Relaxed crystal structures

Cu4TiSe4 (P-43m), relaxed in HSE06:
{"group": "P-43m", "cell": {"a": 5.666}, "sites": [["Ti", "1a", 0, 0, 0], ["Cu", "3d", 0.5, 0, 0], ["Cu", "1b", 0.5, 0.5, 0.5], ["Se", "4e", 0.246, 0.246, 0.246]]}

Cu4TiTeSe3 (R3m), relaxed in HSE06:
{"group": "R3m", "cell": {"a": 8.127, "c": 9.985}, "sites": [["Ti", "3a", 0, 0, 0], ["Te", "3a", 0, 0, 0.2609], ["Cu", "3a", 0, 0, 0.527], ["Cu", "9b", 0.8304, 0.1696, 0.1635], ["Se", "9b", 0.8384, 0.1616, 0.9183]]}

Cu6HgTi2Se8 (P-4m2), relaxed in HSE06:
{"group": "P-4m2", "cell": {"a": 8.17, "c": 5.792}, "sites": [["Hg", "1a", 0, 0, 0], ["Ti", "2g", 0, 0.5, 0.4897], ["Cu", "2g", 0, 0.5, 0.9991], ["Cu", "4i", 0.2558, 0.2558, 0.5], ["Se", "4j", 0.2616, 0, 0.2644], ["Se", "4k", 0.2392, 0.5, 0.2567]]}

NaCu7Ti2Se8 (F-43m), relaxed in HSE06:
{"group": "F-43m", "cell": {"a": 11.572}, "sites": [["Na", "4a", 0, 0, 0], ["Cu", "4b", 0.5, 0.5, 0.5], ["Ti", "4c", 0.25, 0.25, 0.25], ["Ti", "4d", 0.75, 0.75, 0.75], ["Cu", "24g", -0.0016, 0.25, 0.25], ["Se", "16e", 0.1326, 0.1326, 0.1326], ["Se", "16e", 0.6288, 0.6288, 0.6288]]}

Cu4TiSe4 (R3m), relaxed in HSE06:
{"group": "R3m", "cell": {"a": 7.977, "c": 10.153}, "sites": [["Ti", "3a", 0, 0, 0], ["Se", "3a", 0, 0, 0.2326], ["Cu", "3a", 0, 0, 0.674], ["Cu", "9b", 0.8318, 0.1682, 0.1644], ["Se", "9b", 0.8349, 0.1651, 0.9188]]}

Cu4ZrSe4 (P-43m), relaxed in HSE06:
{"group": "P-43m", "cell": {"a": 5.773}, "sites": [["Zr", "1a", 0, 0, 0], ["Cu", "3d", 0.5, 0, 0], ["Cu", "1b", 0.5, 0.5, 0.5], ["Se", "4e", 0.2524, 0.2524, 0.2524]]}

NaCu7Ti2Se8 (P-4m2), relaxed in r2SCAN:
{"group": "P-4m2", "cell": {"a": 8.097, "c": 5.742}, "sites": [["Na", "1a", 0, 0, 0], ["Cu", "1b", 0.5, 0.5, 0], ["Ti", "2g", 0, 0.5, 0.4705], ["Cu", "2g", 0, 0.5, 0.9837], ["Cu", "4i", 0.2589, 0.2589, 0.5], ["Se", "4j", 0.2658, 0, 0.2802], ["Se", "4k", 0.2503, 0.5, 0.2386]]}

Cu4NbPSe3 (R3m), relaxed in r2SCAN:
{"group": "R3m", "cell": {"a": 7.903, "c": 9.728}, "sites": [["Nb", "3a", 0, 0, 0], ["P", "3a", 0, 0, 0.2408], ["Cu", "3a", 0, 0, 0.4682], ["Cu", "9b", 0.839, 0.161, 0.1717], ["Se", "9b", 0.8296, 0.1704, 0.9161]]}

Cu3GaTiSe4 (P-43m), relaxed in HSE06:
{"group": "P-43m", "cell": {"a": 5.968}, "sites": [["Ti", "1a", 0, 0, 0], ["Cu", "3d", 0.5, 0, 0], ["Ga", "1b", 0.5, 0.5, 0.5], ["Se", "4e", 0.2296, 0.2296, 0.2296]]}
